Relaxed surfaces of LaNiPdP2 (P4/nmm)

Miller indices refer to the conventional cell with roughly a = 4.2 Å, c = 9.4 Å. A slab's termination, or an adsorbate's site, needn't be the most stable one. Unless it was free, the lattice is the bulk crystal's, which may come from another functional.

A (112) slab (8 La, 8 Ni, 16 P and 8 Pd atoms), relaxed in RPBE:
40
Lattice="6.0135 0 0 0 11.2198 0 0 0 24.7255" pbc="T T F"
P 0 9.908 8.179
Ni 0 3.984 8.258
P 1.462 2.31 8.407
P 4.552 2.31 8.407
La 3.007 10.938 8.549
La 3.007 5.003 8.602
Pd 1.399 8.007 8.781
Pd 4.615 8.007 8.781
P 0 5.988 9.115
Ni 0 0.73 9.278
Ni 3.007 2.378 10.221
P 3.007 8.361 10.525
P 1.528 0.771 11.032
P 4.485 0.771 11.032
La 0 3.448 11.069
Pd 1.524 6.365 11.127
Pd 4.489 6.365 11.127
La 0 9.319 11.258
P 3.007 4.338 11.542
Ni 3.007 10.319 11.792
Ni 0 0.84 12.934
P 0 6.821 13.183
La 3.007 1.84 13.467
Pd 1.483 4.794 13.599
Pd 4.531 4.794 13.599
La 3.007 7.711 13.656
P 1.479 10.388 13.693
P 4.535 10.388 13.693
P 0 2.798 14.201
Ni 0 8.781 14.504
Ni 3.007 10.429 15.448
P 3.007 5.171 15.611
Pd 1.608 3.152 15.945
Pd 4.405 3.152 15.945
La 0 6.156 16.123
La 0 0.221 16.176
P 1.545 8.849 16.319
P 4.468 8.849 16.319
P 3.007 1.251 16.546
Ni 3.007 7.175 16.468

A (112) slab with H added as an adsorbate (1 H, 8 La, 8 Ni, 16 P and 8 Pd atoms), relaxed in RPBE with the first 20 atoms held:
41
Lattice="6.0135 0 0 0 11.2198 0 0 0 24.7255" pbc="T T F"
P 0 9.908 6.929
Ni 0 3.984 7.008
P 1.462 2.31 7.157
P 4.552 2.31 7.157
La 3.007 10.938 7.299
La 3.007 5.003 7.352
Pd 1.399 8.007 7.531
Pd 4.615 8.007 7.531
P 0 5.988 7.865
Ni 0 0.73 8.028
Ni 3.007 2.378 8.971
P 3.007 8.361 9.275
P 1.528 0.771 9.782
P 4.485 0.771 9.782
La 0 3.448 9.819
Pd 1.524 6.365 9.877
Pd 4.489 6.365 9.877
La 0 9.319 10.008
P 3.007 4.338 10.292
Ni 3.007 10.319 10.542
Ni 0 0.84 11.675
P 0 6.812 11.932
La 3.007 1.863 12.199
Pd 1.488 4.784 12.368
Pd 4.526 4.784 12.368
La 3.007 7.711 12.411
P 1.49 10.381 12.434
P 4.523 10.38 12.434
P 0 2.805 12.942
Ni 0 8.768 13.254
Ni 3.007 10.416 14.179
P 3.007 5.165 14.377
Pd 1.614 3.147 14.712
Pd 4.399 3.147 14.712
La 0 0.192 14.858
La 0 6.165 14.868
P 1.552 8.845 15.092
P 4.462 8.845 15.092
Ni 3.007 7.172 15.224
P 3.007 1.232 15.356
H 3.006 0.994 16.775

A (112) slab with H added as an adsorbate (1 H, 8 La, 8 Ni, 16 P and 8 Pd atoms), relaxed in RPBE with the first 20 atoms held:
41
Lattice="6.0135 0 0 0 11.2198 0 0 0 24.7255" pbc="T T F"
P 0 9.908 6.929
Ni 0 3.984 7.008
P 1.462 2.31 7.157
P 4.552 2.31 7.157
La 3.007 10.938 7.299
La 3.007 5.003 7.352
Pd 1.399 8.007 7.531
Pd 4.615 8.007 7.531
P 0 5.988 7.865
Ni 0 0.73 8.028
Ni 3.007 2.378 8.971
P 3.007 8.361 9.275
P 1.528 0.771 9.782
P 4.485 0.771 9.782
La 0 3.448 9.819
Pd 1.524 6.365 9.877
Pd 4.489 6.365 9.877
La 0 9.319 10.008
P 3.007 4.338 10.292
Ni 3.007 10.319 10.542
Ni 0 0.832 11.669
P 0 6.798 11.941
La 3.007 1.864 12.24
Pd 1.494 4.764 12.355
Pd 4.519 4.764 12.355
La 3.007 7.694 12.411
P 1.476 10.384 12.431
P 4.537 10.384 12.431
P 0 2.78 12.919
Ni 0 8.776 13.249
Ni 3.007 10.438 14.188
P 3.007 5.124 14.374
Pd 1.511 3.136 14.844
Pd 4.502 3.136 14.844
La 0 0.209 14.923
La 0 6.17 14.915
P 1.572 8.846 15.057
P 4.441 8.846 15.057
P 3.007 1.271 15.21
Ni 3.007 7.145 15.202
H 0 3.788 15.691

A (112) slab with O added as an adsorbate (8 La, 8 Ni, 1 O, 16 P and 8 Pd atoms), relaxed in RPBE with the first 20 atoms held:
41
Lattice="6.0135 0 0 0 11.2198 0 0 0 24.7255" pbc="T T F"
P 0 9.908 6.929
Ni 0 3.984 7.008
P 1.462 2.31 7.157
P 4.552 2.31 7.157
La 3.007 10.938 7.299
La 3.007 5.003 7.352
Pd 1.399 8.007 7.531
Pd 4.615 8.007 7.531
P 0 5.988 7.865
Ni 0 0.73 8.028
Ni 3.007 2.378 8.971
P 3.007 8.361 9.275
P 1.528 0.771 9.782
P 4.485 0.771 9.782
La 0 3.448 9.819
Pd 1.524 6.365 9.877
Pd 4.489 6.365 9.877
La 0 9.319 10.008
P 3.007 4.338 10.292
Ni 3.007 10.319 10.542
Ni 6.011 0.834 11.68
P 5.992 6.831 11.936
La 2.997 1.848 12.206
Pd 1.488 4.864 12.287
Pd 4.533 4.767 12.408
La 3.012 7.724 12.403
P 1.476 10.401 12.448
P 4.537 10.407 12.431
P 5.977 2.772 12.96
Ni 0.002 8.801 13.253
Ni 3.028 10.466 14.159
P 3.027 5.198 14.387
Pd 1.63 3.23 14.577
Pd 4.366 3.11 14.782
La 0.016 6.204 14.877
La 0.099 0.239 15.097
P 1.579 8.863 15.053
P 4.47 8.905 15.067
Ni 3.044 7.205 15.216
P 2.875 1.279 15.338
O 1.952 0.908 16.588

A (112) slab with O added as an adsorbate (8 La, 8 Ni, 1 O, 16 P and 8 Pd atoms), relaxed in RPBE with the first 20 atoms held:
41
Lattice="6.0135 0 0 0 11.2198 0 0 0 24.7255" pbc="T T F"
P 0 9.908 6.929
Ni 0 3.984 7.008
P 1.462 2.31 7.157
P 4.552 2.31 7.157
La 3.007 10.938 7.299
La 3.007 5.003 7.352
Pd 1.399 8.007 7.531
Pd 4.615 8.007 7.531
P 0 5.988 7.865
Ni 0 0.73 8.028
Ni 3.007 2.378 8.971
P 3.007 8.361 9.275
P 1.528 0.771 9.782
P 4.485 0.771 9.782
La 0 3.448 9.819
Pd 1.524 6.365 9.877
Pd 4.489 6.365 9.877
La 0 9.319 10.008
P 3.007 4.338 10.292
Ni 3.007 10.319 10.542
Ni 0 0.832 11.669
P 0 6.83 11.935
La 3.007 1.854 12.207
Pd 1.483 4.81 12.337
Pd 4.531 4.81 12.337
La 3.007 7.714 12.407
P 1.481 10.396 12.434
P 4.532 10.396 12.434
P 0 2.778 12.946
Ni 0 8.792 13.251
Ni 3.007 10.464 14.157
P 3.007 5.184 14.398
Pd 1.631 3.153 14.672
Pd 4.382 3.153 14.672
La 0 0.196 14.946
La 0 6.2 14.882
P 1.563 8.884 15.069
P 4.45 8.884 15.069
Ni 3.007 7.203 15.22
P 3.007 1.304 15.369
O 3.007 0.93 16.862

A (111) slab (6 La, 6 Ni, 12 P and 6 Pd atoms), relaxed in RPBE:
30
Lattice="6.0135 0 0 3.0067 9.9379 0 0 0 24.2375" pbc="T T F"
P 1.506 3.454 8.177
P 8.971 9.869 8.357
La 3.017 0.96 8.594
Ni 6.059 2.036 9.087
Pd 4.41 8.206 9.421
Pd 7.626 8.161 9.455
Ni 2.982 4.152 9.697
La 6.013 5.315 9.93
P 3.036 6.314 10.269
P 4.514 2.732 10.562
P 1.514 2.698 10.661
P 6.031 8.996 11.093
La 6.026 0.104 11.501
Ni 3.076 1.306 11.809
Pd 4.537 7.236 12.109
Pd 7.49 7.182 12.129
Ni 5.945 3.174 12.429
La 2.995 4.376 12.736
P 5.996 5.422 13.145
P 1.493 1.782 13.577
P 4.506 1.747 13.675
P 2.978 8.104 13.968
La 6.014 9.103 14.307
Ni 6.038 0.328 14.541
Pd 7.617 6.212 14.816
Pd 4.401 6.256 14.782
Ni 2.961 2.444 15.15
La 6.003 3.52 15.644
P 3.056 4.549 15.881
P 1.501 1.025 16.06

A (111) slab with H added as an adsorbate (1 H, 6 La, 6 Ni, 12 P and 6 Pd atoms), relaxed in RPBE with the first 16 atoms held:
31
Lattice="6.0135 0 0 3.0067 9.9379 0 0 0 24.2375" pbc="T T F"
P 1.506 3.454 6.927
P 8.971 9.869 7.107
La 3.017 0.96 7.344
Ni 6.059 2.036 7.837
Pd 4.41 8.206 8.171
Pd 7.626 8.161 8.205
Ni 2.982 4.152 8.447
La 6.013 5.315 8.68
P 3.036 6.314 9.019
P 4.514 2.732 9.312
P 1.514 2.698 9.411
P 6.031 8.996 9.843
La 6.026 0.104 10.251
Ni 3.076 1.306 10.559
Pd 4.537 7.236 10.859
Pd 7.49 7.182 10.879
Ni 5.947 3.163 11.152
La 3.007 4.381 11.477
P 5.996 5.422 11.878
P 1.521 1.793 12.328
P 4.507 1.753 12.427
P 2.98 8.11 12.722
La 6.018 9.114 13.06
Ni 6.059 0.34 13.286
Pd 4.391 6.245 13.536
Pd 7.617 6.214 13.554
Ni 2.982 2.447 13.922
La 6.011 3.484 14.332
P 3.016 4.575 14.705
P 1.51 1.031 14.83
H 3.054 4.73 16.136

A (111) slab with H added as an adsorbate (1 H, 6 La, 6 Ni, 12 P and 6 Pd atoms), relaxed in RPBE with the first 16 atoms held:
31
Lattice="6.0135 0 0 3.0067 9.9379 0 0 0 24.2375" pbc="T T F"
P 1.506 3.454 6.927
P 8.971 9.869 7.107
La 3.017 0.96 7.344
Ni 6.059 2.036 7.837
Pd 4.41 8.206 8.171
Pd 7.626 8.161 8.205
Ni 2.982 4.152 8.447
La 6.013 5.315 8.68
P 3.036 6.314 9.019
P 4.514 2.732 9.312
P 1.514 2.698 9.411
P 6.031 8.996 9.843
La 6.026 0.104 10.251
Ni 3.076 1.306 10.559
Pd 4.537 7.236 10.859
Pd 7.49 7.182 10.879
Ni 5.952 3.183 11.124
La 3.016 4.354 11.493
P 6.016 5.407 11.894
P 1.488 1.824 12.243
P 4.547 1.728 12.449
P 3.009 8.109 12.76
La 6.022 9.136 13.05
Ni 0.101 0.332 13.353
Pd 4.415 6.223 13.528
Pd 7.633 6.195 13.558
Ni 2.952 2.357 13.957
La 6.043 3.444 14.378
P 3.065 4.508 14.595
P 1.488 0.972 15.045
H 1.809 0.196 16.22

A (111) slab with H added as an adsorbate (1 H, 6 La, 6 Ni, 12 P and 6 Pd atoms), relaxed in RPBE with the first 16 atoms held:
31
Lattice="6.0135 0 0 3.0067 9.9379 0 0 0 24.2375" pbc="T T F"
P 1.506 3.454 6.927
P 8.971 9.869 7.107
La 3.017 0.96 7.344
Ni 6.059 2.036 7.837
Pd 4.41 8.206 8.171
Pd 7.626 8.161 8.205
Ni 2.982 4.152 8.447
La 6.013 5.315 8.68
P 3.036 6.314 9.019
P 4.514 2.732 9.312
P 1.514 2.698 9.411
P 6.031 8.996 9.843
La 6.026 0.104 10.251
Ni 3.076 1.306 10.559
Pd 4.537 7.236 10.859
Pd 7.49 7.182 10.879
Ni 5.944 3.166 11.157
La 2.993 4.421 11.499
P 5.99 5.404 11.841
P 1.495 1.807 12.309
P 4.517 1.768 12.413
P 2.991 8.094 12.731
La 6.023 9.143 13.068
Ni 6.048 0.34 13.277
Pd 4.482 6.317 13.646
Pd 7.578 6.292 13.708
Ni 2.97 2.469 13.879
La 6.008 3.568 14.385
H 6.039 6.978 14.41
P 3.054 4.577 14.554
P 1.49 1.076 14.792

A (111) slab with O added as an adsorbate (6 La, 6 Ni, 1 O, 12 P and 6 Pd atoms), relaxed in RPBE with the first 16 atoms held:
31
Lattice="6.0135 0 0 3.0067 9.9379 0 0 0 24.2375" pbc="T T F"
P 1.506 3.454 6.927
P 8.971 9.869 7.107
La 3.017 0.96 7.344
Ni 6.059 2.036 7.837
Pd 4.41 8.206 8.171
Pd 7.626 8.161 8.205
Ni 2.982 4.152 8.447
La 6.013 5.315 8.68
P 3.036 6.314 9.019
P 4.514 2.732 9.312
P 1.514 2.698 9.411
P 6.031 8.996 9.843
La 6.026 0.104 10.251
Ni 3.076 1.306 10.559
Pd 4.537 7.236 10.859
Pd 7.49 7.182 10.879
Ni 5.963 3.178 11.177
La 3.009 4.364 11.494
P 5.994 5.427 11.897
P 1.485 1.795 12.294
P 4.531 1.737 12.459
P 2.995 8.09 12.721
La 6.023 9.111 13.057
Ni 0.105 0.318 13.287
Pd 4.394 6.237 13.541
Pd 7.598 6.207 13.56
Ni 2.917 2.407 13.897
La 5.951 3.491 14.518
P 3.016 4.53 14.61
P 1.53 0.98 14.945
O 0.62 1.772 15.993

A (111) slab with O added as an adsorbate (6 La, 6 Ni, 1 O, 12 P and 6 Pd atoms), relaxed in RPBE with the first 16 atoms held:
31
Lattice="6.0135 0 0 3.0067 9.9379 0 0 0 24.2375" pbc="T T F"
P 1.506 3.454 6.927
P 8.971 9.869 7.107
La 3.017 0.96 7.344
Ni 6.059 2.036 7.837
Pd 4.41 8.206 8.171
Pd 7.626 8.161 8.205
Ni 2.982 4.152 8.447
La 6.013 5.315 8.68
P 3.036 6.314 9.019
P 4.514 2.732 9.312
P 1.514 2.698 9.411
P 6.031 8.996 9.843
La 6.026 0.104 10.251
Ni 3.076 1.306 10.559
Pd 4.537 7.236 10.859
Pd 7.49 7.182 10.879
Ni 5.967 3.167 11.165
La 2.984 4.393 11.503
P 5.948 5.42 11.874
P 1.512 1.786 12.321
P 4.537 1.762 12.389
P 3.002 8.131 12.725
La 6.017 9.116 13.048
Ni 6.061 0.36 13.301
Pd 4.278 6.2 13.557
Pd 7.474 6.378 13.551
Ni 3.008 2.449 13.872
La 6.092 3.598 14.46
P 1.534 1.054 14.81
P 3.253 4.433 14.831
O 1.806 4.941 15.43
